Relaxed crystal structures

La12Co6Cu (Im-3), relaxed in r2SCAN:
{"group": "Im-3", "cell": {"a": 10.107}, "sites": [["La", "24g", 0, 0.1919, 0.3083], ["Co", "12e", 0.1127, 0, 0.5], ["Cu", "2a", 0, 0, 0]]}

LiLa12Co6 (Im-3), relaxed in r2SCAN:
{"group": "Im-3", "cell": {"a": 10.248}, "sites": [["Li", "2a", 0, 0, 0], ["La", "24g", 0, 0.1955, 0.314], ["Co", "12e", 0.1107, 0, 0.5]]}

Sc12Co6Ga (Im-3), relaxed in r2SCAN:
{"group": "Im-3", "cell": {"a": 8.928}, "sites": [["Sc", "24g", 0, 0.1944, 0.2938], ["Co", "12e", 0.12, 0, 0.5], ["Ga", "2a", 0, 0, 0]]}

La12Co6Tl (Im-3), relaxed in r2SCAN:
{"group": "Im-3", "cell": {"a": 10.197}, "sites": [["La", "24g", 0, 0.1917, 0.3103], ["Co", "12e", 0.1108, 0, 0.5], ["Tl", "2a", 0, 0, 0]]}

Gd12Co6Pb (Im-3), relaxed in r2SCAN:
{"group": "Im-3", "cell": {"a": 9.83}, "sites": [["Gd", "24g", 0, 0.1923, 0.3032], ["Co", "12e", 0.1108, 0, 0.5], ["Pb", "2a", 0, 0, 0]]}
